Relaxed structures: P63mc ZnO(10-10) on P41212 SiO2(001)

3 cells of ZnO(10-10) on 2 of SiO2(001), with [0001] along [100]; the film is strained by +2.2% and −4.8% in the plane and +1.3% along its normal. The learned potential PET-MAD placed the film on the substrate, for up to three pairs of terminations. DFT then relaxed up to 6 Å on each side of the interface, with the rest of the substrate held and the rest of the film rigid, and the same atoms of each slab alone.

The strained slab of P63mc ZnO(10-10) alone (48 O and 48 Zn atoms), relaxed in r2SCAN+rVV10:
96
Lattice="4.9536 0 0 0 9.9073 0 0 0 34.56" pbc="T T F"
O 3.441 1.172 6.922
O 3.443 4.473 6.921
O 3.442 7.776 6.921
Zn 1.609 1.171 7.211
Zn 1.61 4.473 7.212
Zn 1.61 7.776 7.211
Zn 3.919 2.822 7.749
Zn 3.919 6.124 7.749
Zn 3.919 9.427 7.749
O 0.928 2.821 7.862
O 0.928 6.125 7.862
O 0.927 9.428 7.862
O 3.414 2.816 9.722
O 3.415 6.119 9.722
O 3.414 9.422 9.722
Zn 1.448 2.817 9.783
Zn 1.448 6.119 9.783
Zn 1.448 9.422 9.783
Zn 3.899 1.165 10.645
Zn 3.898 4.467 10.645
Zn 3.898 7.77 10.645
O 0.928 1.166 10.671
O 0.928 4.468 10.671
O 0.927 7.771 10.671
Zn 1.44 1.16 12.557
O 3.417 1.164 12.559
Zn 1.44 4.462 12.557
O 3.417 4.467 12.559
Zn 1.44 7.765 12.557
O 3.417 7.769 12.559
O 0.94 2.814 13.493
Zn 3.916 2.813 13.495
O 0.94 6.116 13.493
Zn 3.916 6.115 13.495
O 0.94 9.419 13.493
Zn 3.916 9.418 13.495
Zn 1.44 2.811 15.392
O 3.417 2.815 15.394
Zn 1.44 6.114 15.392
O 3.417 6.118 15.394
Zn 1.44 9.416 15.392
O 3.417 9.42 15.394
O 0.94 1.163 16.328
Zn 3.916 1.161 16.33
O 0.94 4.465 16.328
Zn 3.916 4.464 16.33
O 0.94 7.768 16.328
Zn 3.916 7.766 16.33
Zn 1.44 1.16 18.227
O 3.417 1.164 18.229
Zn 1.44 4.462 18.227
O 3.417 4.467 18.229
Zn 1.44 7.765 18.227
O 3.417 7.769 18.229
O 0.94 2.814 19.163
Zn 3.916 2.813 19.165
O 0.94 6.116 19.163
Zn 3.916 6.115 19.165
O 0.94 9.419 19.163
Zn 3.916 9.418 19.165
Zn 1.44 2.811 21.062
O 3.417 2.815 21.064
Zn 1.44 6.114 21.062
O 3.417 6.118 21.064
Zn 1.44 9.416 21.062
O 3.417 9.42 21.064
O 0.94 1.163 21.998
Zn 3.916 1.161 22
O 0.94 4.465 21.998
Zn 3.916 4.464 22
O 0.94 7.768 21.998
Zn 3.916 7.766 22
Zn 1.422 1.163 23.913
O 3.403 1.166 23.887
Zn 1.422 4.466 23.913
O 3.403 4.468 23.887
Zn 1.422 7.768 23.913
O 3.403 7.77 23.887
O 0.938 2.815 24.837
Zn 3.925 2.816 24.775
O 0.938 6.118 24.837
Zn 3.925 6.119 24.775
O 0.938 9.42 24.837
Zn 3.925 9.421 24.775
O 3.403 2.82 26.696
O 3.403 6.122 26.696
O 3.403 9.425 26.696
Zn 1.442 2.819 26.809
Zn 1.442 6.122 26.809
Zn 1.442 9.424 26.809
Zn 4.084 1.169 27.346
Zn 4.084 4.471 27.346
Zn 4.084 7.774 27.346
O 0.962 1.168 27.639
O 0.962 4.471 27.639
O 0.962 7.773 27.639

The interface (92 O, 22 Si and 48 Zn atoms), relaxed in r2SCAN+rVV10:
162
Lattice="4.9536 0 0 0 9.9073 0 0 0 53.76" pbc="T T F"
O 4.165 1.311 7.034
O 4.165 6.264 7.034
Si 0.475 0.944 7.779
Si 0.475 5.897 7.779
O 1.103 4.433 7.946
O 1.103 9.386 7.946
O 1.343 1.916 8.715
O 1.343 6.87 8.715
Si 1.529 3.457 9.165
Si 1.529 8.41 9.165
O 3.064 3.669 9.602
O 3.064 8.622 9.602
O 0.587 3.775 10.444
O 0.587 8.728 10.444
Si 4 3.99 10.877
Si 4 8.944 10.877
O 3.791 0.576 11.315
O 3.791 5.53 11.315
O 3.651 3.046 12.135
O 3.651 7.999 12.135
Si 3.441 1.513 12.585
Si 3.441 6.466 12.585
O 1.908 1.303 13.035
O 1.908 6.256 13.035
O 4.385 1.174 13.849
O 4.385 6.128 13.849
Si 0.964 0.964 14.299
Si 0.964 5.918 14.299
O 1.174 4.385 14.748
O 1.174 9.338 14.748
O 1.302 1.908 15.562
O 1.302 6.862 15.562
Si 1.513 3.441 16.012
Si 1.513 8.395 16.012
O 3.046 3.651 16.462
O 3.046 8.605 16.462
O 0.569 3.779 17.276
O 0.569 8.733 17.276
Si 3.989 3.989 17.726
Si 3.989 8.943 17.726
O 3.779 0.569 18.176
O 3.779 5.523 18.176
O 3.651 3.046 18.99
O 3.651 7.999 18.99
Si 3.441 1.513 19.44
Si 3.441 6.466 19.44
O 1.892 6.157 19.779
O 1.928 1.257 19.95
O 4.398 1.191 20.703
O 4.387 6.236 20.727
Si 0.976 5.928 21.083
Si 0.954 0.976 21.214
O 0.995 4.392 21.575
O 1.092 9.365 21.756
O 1.615 6.846 22.239
O 1.294 1.967 22.447
Si 1.434 3.511 22.844
Si 1.69 8.333 22.839
O 2.968 3.825 23.219
O 3.178 8.803 23.238
O 0.488 3.893 24.157
O 0.729 8.224 24.177
Si 3.882 4.514 24.366
O 3.921 6.081 24.495
Si 4.218 9.02 24.473
O 4.729 0.601 24.687
O 3.303 4.071 25.837
O 3.493 8.264 25.776
Zn 1.104 1.041 25.988
Zn 1.568 7.836 26.009
Zn 1.381 4.33 26.084
Zn 4.001 6.303 26.514
O 2.849 1.098 26.613
O 1.038 6.112 26.735
O 0.738 2.803 26.993
Zn 3.778 2.631 27.055
O 0.804 9.204 27.114
Zn 3.857 9.568 27.246
O 3.48 6.161 28.473
Zn 1.486 6.117 28.694
Zn 1.392 2.813 28.842
Zn 1.42 9.397 28.934
O 3.349 2.901 28.957
O 3.369 9.371 29.089
O 0.94 4.537 29.723
Zn 3.919 4.586 29.714
O 0.893 1.172 29.772
Zn 3.878 1.217 29.783
Zn 3.936 7.648 29.754
O 0.948 7.661 29.76
Zn 1.434 1.168 31.648
O 3.411 1.172 31.65
Zn 1.434 4.47 31.648
O 3.411 4.474 31.65
Zn 1.434 7.772 31.648
O 3.411 7.777 31.65
O 0.935 2.822 32.584
Zn 3.911 2.82 32.586
O 0.935 6.124 32.584
Zn 3.911 6.123 32.586
O 0.935 9.426 32.584
Zn 3.911 9.425 32.586
Zn 1.434 2.819 34.483
O 3.411 2.823 34.485
Zn 1.434 6.121 34.483
O 3.411 6.125 34.485
Zn 1.434 9.424 34.483
O 3.411 9.428 34.485
O 0.935 1.17 35.419
Zn 3.911 1.169 35.421
O 0.935 4.473 35.419
Zn 3.911 4.472 35.421
O 0.935 7.775 35.419
Zn 3.911 7.774 35.421
Zn 1.434 1.168 37.318
O 3.411 1.172 37.32
Zn 1.434 4.47 37.318
O 3.411 4.474 37.32
Zn 1.434 7.772 37.318
O 3.411 7.777 37.32
O 0.935 2.822 38.254
Zn 3.911 2.82 38.256
O 0.935 6.124 38.254
Zn 3.911 6.123 38.256
O 0.935 9.426 38.254
Zn 3.911 9.425 38.256
Zn 1.434 2.819 40.153
O 3.411 2.823 40.155
Zn 1.434 6.121 40.153
O 3.411 6.125 40.155
Zn 1.434 9.424 40.153
O 3.411 9.428 40.155
O 0.935 1.17 41.089
Zn 3.911 1.169 41.091
O 0.935 4.473 41.089
Zn 3.911 4.472 41.091
O 0.935 7.775 41.089
Zn 3.911 7.774 41.091
Zn 1.417 1.171 43.003
O 3.398 1.173 42.978
Zn 1.417 4.473 43.003
O 3.398 4.476 42.978
Zn 1.417 7.776 43.003
O 3.398 7.778 42.978
O 0.932 2.823 43.927
Zn 3.919 2.824 43.865
O 0.932 6.125 43.927
Zn 3.919 6.126 43.865
O 0.932 9.428 43.927
Zn 3.919 9.429 43.865
O 3.398 2.828 45.787
O 3.398 6.13 45.787
O 3.398 9.432 45.787
Zn 1.436 2.827 45.9
Zn 1.436 6.129 45.9
Zn 1.436 9.432 45.9
Zn 4.079 1.176 46.436
Zn 4.079 4.479 46.436
Zn 4.079 7.781 46.436
O 0.956 1.176 46.73
O 0.956 4.478 46.73
O 0.956 7.78 46.73
